Relaxed surfaces of LaHf2F11 (Ibam)

Miller indices refer to the conventional cell with roughly a = 7.7 Å, b = 10.0 Å, c = 11.1 Å. A slab's termination, or an adsorbate's site, needn't be the most stable one. Unless it was free, the lattice is the bulk crystal's, which may come from another functional.

A (010) slab (66 F, 12 Hf and 6 La atoms), relaxed in r2SCAN+rVV10 with the first 32 atoms held:
84
Lattice="7.7433 0 0 0 11.0743 0 0 0 30.1296" pbc="T T F"
F 1.019 0 12.242
F 6.724 5.537 12.242
F 4.891 0 12.854
F 2.852 5.537 12.854
F 6.948 1.511 13.162
F 0.795 4.026 13.162
F 0.795 7.048 13.162
F 6.948 9.563 13.162
Hf 2.856 0 13.251
Hf 4.887 5.537 13.251
F 1.841 1.404 14.304
F 5.902 4.133 14.304
F 5.902 6.941 14.304
F 1.841 9.671 14.304
F 3.872 0 15.065
La 0 2.769 15.065
F 3.872 5.537 15.065
La 0 8.306 15.065
F 5.902 1.404 15.826
F 1.841 4.133 15.826
F 1.841 6.941 15.826
F 5.902 9.671 15.826
Hf 4.887 0 16.878
Hf 2.856 5.537 16.878
F 0.795 1.511 16.967
F 6.948 4.026 16.967
F 6.948 7.048 16.967
F 0.795 9.563 16.967
F 2.852 0 17.276
F 4.891 5.537 17.276
F 6.724 0 17.888
F 1.019 5.537 17.888
F 6.911 5.81 7.204
F 0.832 10.799 7.206
F 4.471 6.831 8.16
F 3.276 9.782 8.161
F 2.187 1.842 8.66
F 5.564 3.692 8.665
Hf 5.984 5.68 8.845
Hf 1.762 10.931 8.846
F 6.201 7.375 9.877
F 1.544 9.235 9.876
F 0.097 0.294 10.005
F 7.649 5.245 10.004
F 3.336 0.251 10.145
F 4.406 5.285 10.141
La 3.873 8.305 10.112
La 3.872 2.77 10.232
F 2.036 6.799 10.686
F 5.709 9.812 10.685
F 5.77 1.507 10.832
F 1.972 4.028 10.832
Hf 6.732 0.02 11.84
Hf 1.011 5.517 11.839
F 4.631 7.161 12.076
F 3.113 9.448 12.078
F 3.06 1.703 12.177
F 4.685 3.836 12.176
F 4.609 1.691 17.946
F 3.135 7.228 17.946
F 3.017 3.966 18.146
F 4.726 9.503 18.145
Hf 1.017 0 18.291
Hf 6.726 5.537 18.291
F 5.597 4.234 19.341
F 2.147 9.771 19.341
F 1.899 1.46 19.388
F 5.845 6.997 19.388
La 3.935 2.676 19.966
La 3.809 8.213 19.966
F 4.331 0.193 20.113
F 6.379 1.861 20.105
F 0.044 5.206 20.116
F 3.413 5.73 20.112
F 1.364 7.398 20.105
F 7.699 10.744 20.116
Hf 6.074 0.265 21.252
F 2.246 3.861 21.318
Hf 1.67 5.802 21.252
F 5.498 9.397 21.318
F 4.804 1.636 22.06
F 2.939 7.174 22.059
F 7.052 0.272 22.87
F 0.692 5.81 22.869

A (112) slab (66 F, 12 Hf and 6 La atoms), relaxed in r2SCAN+rVV10:
84
Lattice="8.4255 0 0 -2.4568 12.4612 0 0 0 29.508" pbc="T T F"
F -0.624 4.524 8.017
F 1.092 0.448 8.73
F 0.403 8.902 8.832
F 5.634 6.024 9.058
F 6.268 3.106 9.815
Hf 7.18 4.901 9.764
F -0.13 6.579 9.902
F 5.5 11.106 10.177
F 3.172 0.184 10.461
F 2.15 7.861 10.49
Hf -1.464 12.35 10.548
La 5.322 1.068 10.721
Hf 0.171 8.528 10.682
F -0.571 10.449 10.653
La 4.395 7.18 10.84
F 6.554 8.216 10.81
F 0.347 4.186 10.857
F 2.863 5.259 10.932
F 7.651 0.937 10.986
F 1.45 1.995 10.983
F 3.843 2.847 11.101
F 6.063 5.399 11.421
F 2.882 11.494 11.804
Hf 2.149 3.632 11.923
F 1.247 9.637 12.069
F 3.917 9.142 12.189
F 0.122 7.353 12.421
F -1.138 12.215 12.595
F 5.707 1.771 12.904
F 4.374 6.71 13.074
F 3.71 4.321 13.201
F 1.109 4.758 13.227
F 2.197 2.288 13.423
Hf 2.71 10.227 13.399
F 3.496 12.002 14.129
F 1.081 11.09 14.243
F 8.005 1.211 14.3
F 6.676 5.774 14.293
F 1.986 8.529 14.261
Hf 4.719 5.434 14.619
La 0.548 6.619 14.675
La 1.862 0.329 14.833
F 5.418 3.474 14.754
F 4.19 9.705 14.754
Hf 6.117 1.514 14.889
F 4.16 1.174 15.215
F 2.831 5.738 15.208
F -2.033 10.88 15.247
F -1.127 8.32 15.265
F 4.883 7.407 15.379
F 0.213 4.66 16.085
Hf 5.669 9.182 16.109
F 1.302 2.19 16.281
F 7.126 2.627 16.307
F 6.462 0.238 16.434
F 5.129 5.177 16.604
F 1.092 7.195 16.913
F -0.168 12.056 17.087
F 4.462 10.267 17.319
F -1.294 9.773 17.439
Hf 0.262 3.316 17.585
F 5.497 7.915 17.704
F 4.773 1.549 18.087
F 6.993 4.101 18.407
F 0.961 4.953 18.525
F 3.185 6.011 18.522
F 7.973 1.689 18.576
F 2.064 2.762 18.651
F 1.825 11.193 18.698
La 3.984 12.229 18.668
La 5.514 5.88 18.787
Hf -0.217 10.881 18.826
F 0.524 8.96 18.855
F -0.761 6.764 19.047
Hf 1.417 7.059 18.96
F -2.196 11.548 19.018
F 2.879 8.304 19.331
F 2.541 0.369 19.606
Hf 3.656 2.047 19.744
F 4.568 3.842 19.693
F 5.202 0.924 20.45
F -0.449 10.507 20.676
F 1.318 6.5 20.778
F 3.035 2.424 21.491

A (100) slab (66 F, 12 Hf and 6 La atoms), relaxed in r2SCAN+rVV10:
84
Lattice="10.0677 0 0 0 11.0743 0 0 0 27.4442" pbc="T T F"
F 8.703 1.425 7.78
F 1.365 4.112 7.78
F 1.365 6.962 7.78
F 8.703 9.649 7.78
F 2.11 0 8.873
Hf 8.103 0 8.86
F 6.412 1.275 8.923
F 3.656 4.263 8.923
Hf 1.964 5.537 8.86
F 7.958 5.537 8.873
F 3.656 6.812 8.923
F 6.412 9.8 8.923
F 9.894 0 9.844
F 0.174 5.537 9.844
La 5.034 2.769 10.051
La 5.034 8.306 10.051
F 3.167 1.509 10.616
F 6.901 4.028 10.616
F 6.901 7.046 10.616
F 3.167 9.565 10.616
Hf 1.746 0 10.754
Hf 8.322 5.537 10.754
F 7.672 0 10.887
F 2.396 5.537 10.887
F 0.772 1.449 11.801
F 9.296 4.088 11.801
F 9.296 6.987 11.801
F 0.772 9.625 11.801
F 5.818 1.485 11.869
F 4.25 4.052 11.869
F 4.25 7.022 11.869
F 5.818 9.589 11.869
F 2.821 0 12.641
F 7.246 5.537 12.641
Hf 6.864 0 12.803
Hf 3.204 5.537 12.803
F 8.227 1.469 12.949
F 1.841 4.068 12.949
F 1.841 7.006 12.949
F 8.227 9.605 12.949
F 5.034 0 13.722
La 0 2.769 13.722
F 5.034 5.537 13.722
La 0 8.306 13.722
F 1.841 1.469 14.495
F 8.227 4.068 14.495
F 8.227 7.006 14.495
F 1.841 9.605 14.495
Hf 3.204 0 14.641
Hf 6.864 5.537 14.641
F 7.246 0 14.804
F 2.821 5.537 14.804
F 9.296 1.449 15.643
F 4.25 1.485 15.575
F 0.772 4.088 15.643
F 5.818 4.052 15.575
F 0.772 6.987 15.643
F 5.818 7.022 15.575
F 4.25 9.589 15.575
F 9.296 9.625 15.643
F 2.396 0 16.558
F 7.672 5.537 16.558
Hf 8.322 0 16.69
Hf 1.746 5.537 16.69
F 6.901 1.509 16.828
F 3.167 4.028 16.828
F 3.167 7.046 16.828
F 6.901 9.565 16.828
La 5.034 2.769 17.394
La 5.034 8.306 17.394
F 0.174 0 17.6
F 9.894 5.537 17.6
F 3.656 1.275 18.521
F 6.412 4.263 18.521
F 6.412 6.812 18.521
F 3.656 9.8 18.521
Hf 1.964 0 18.584
F 7.958 0 18.571
F 2.11 5.537 18.571
Hf 8.103 5.537 18.584
F 1.365 1.425 19.664
F 8.703 4.112 19.664
F 8.703 6.962 19.664
F 1.365 9.649 19.664

A (011) slab (88 F, 16 Hf and 8 La atoms), relaxed in r2SCAN+rVV10:
112
Lattice="8.4255 0 0 1.3091 13.7548 0 0 0 30.5389" pbc="T T F"
F 1.602 1.99 7.312
F 6.875 13.024 7.883
F 1.813 6.089 8.269
F 3.747 11.588 8.266
F 4.893 7.521 8.528
F 7.294 9.856 8.813
F 8.095 0.858 9.136
Hf 1.358 1.934 9.183
F 8.344 3.513 9.259
F 2.34 0.192 9.478
F 2.71 3.403 9.47
F 5.711 4.912 9.616
F 7.461 6.861 9.572
La 3.287 5.891 9.741
Hf 6.173 8.523 9.676
La 7.848 12.781 9.691
F 4.8 9.944 9.938
F 1.678 12.007 9.856
Hf 3.68 11.818 10.143
Hf 7.521 4.963 10.458
F 5.583 12.344 10.509
F 1.001 5.32 10.808
F 5.249 7.326 11.076
F 2.523 7.818 11.069
F 6.227 0.937 11.172
F 1.233 1.927 11.238
F 7.079 9.043 11.358
F 2.94 10.34 11.419
F 6.909 3.366 11.537
F 3.326 12.937 11.848
F 3.544 5.049 11.927
F 8.05 11.862 11.966
F 7.183 5.867 12.162
F 4.092 1.371 12.681
Hf 2.43 8.85 12.821
Hf 6.016 1.938 12.919
F 8.989 8.122 12.953
F 4.436 8.947 13.072
F 1.348 10.558 13.242
F 5.105 3.734 13.276
La 1.797 0.988 13.381
F 7.961 1.927 13.4
F 2.766 6.869 13.474
La 6.602 7.881 13.468
F 7.467 13.71 13.547
F 2.409 3.335 13.554
F 7.17 10.184 13.847
Hf 3.479 4.987 13.944
Hf 8.288 11.851 13.97
F 1.481 13.06 14.065
F 5.088 6.167 14.214
F 2.529 9.019 14.842
F 5.784 2.006 14.927
F 7.929 6.438 14.878
F 4.482 13.359 14.856
F 1.82 5.301 15.159
F 6.767 12.22 15.38
F 1.494 1.759 15.612
F 4.105 4.161 15.683
F 6.058 8.501 15.697
F 9.083 11.082 15.661
F 3.499 11.353 16.324
F 7.106 4.46 16.474
Hf 8.725 5.669 16.569
Hf 5.108 12.533 16.594
F 1.417 7.336 16.692
F 4.869 0.431 16.985
F 1.12 3.81 16.992
F 7.742 1.838 17.139
La 1.985 9.639 17.071
F 5.821 10.651 17.065
La 5.481 2.778 17.158
F 2.173 0.031 17.262
F 7.239 6.962 17.296
F 4.151 8.574 17.467
Hf 1.261 1.827 17.62
F 8.024 9.399 17.586
Hf 6.157 8.67 17.718
F 3.186 2.395 17.858
F 1.404 11.653 18.377
F 8.962 5.658 18.573
F 5.043 12.471 18.612
F 5.261 4.583 18.691
F 0.369 0.4 19.001
F 5.647 7.18 19.12
F 1.508 8.478 19.18
F 6.045 1.839 19.301
F 1.051 2.828 19.366
F 6.064 9.702 19.47
F 3.338 10.194 19.463
F 7.586 12.2 19.731
F 3.004 5.176 20.03
Hf 9.492 12.557 20.081
Hf 4.907 5.702 20.396
F 3.787 7.577 20.601
F 6.909 5.513 20.683
La 0.739 4.739 20.847
La 5.3 11.629 20.798
Hf 2.414 8.997 20.863
F 2.876 12.608 20.923
F 1.126 10.659 20.967
F 4.568 0.362 21.069
F 4.938 3.574 21.061
F 7.36 0.252 21.28
Hf 5.92 1.832 21.356
F 7.608 2.908 21.403
F 1.293 7.664 21.726
F 3.694 9.999 22.011
F 4.84 5.933 22.273
F 6.774 11.432 22.27
F 1.712 4.496 22.656
F 5.676 1.775 23.227
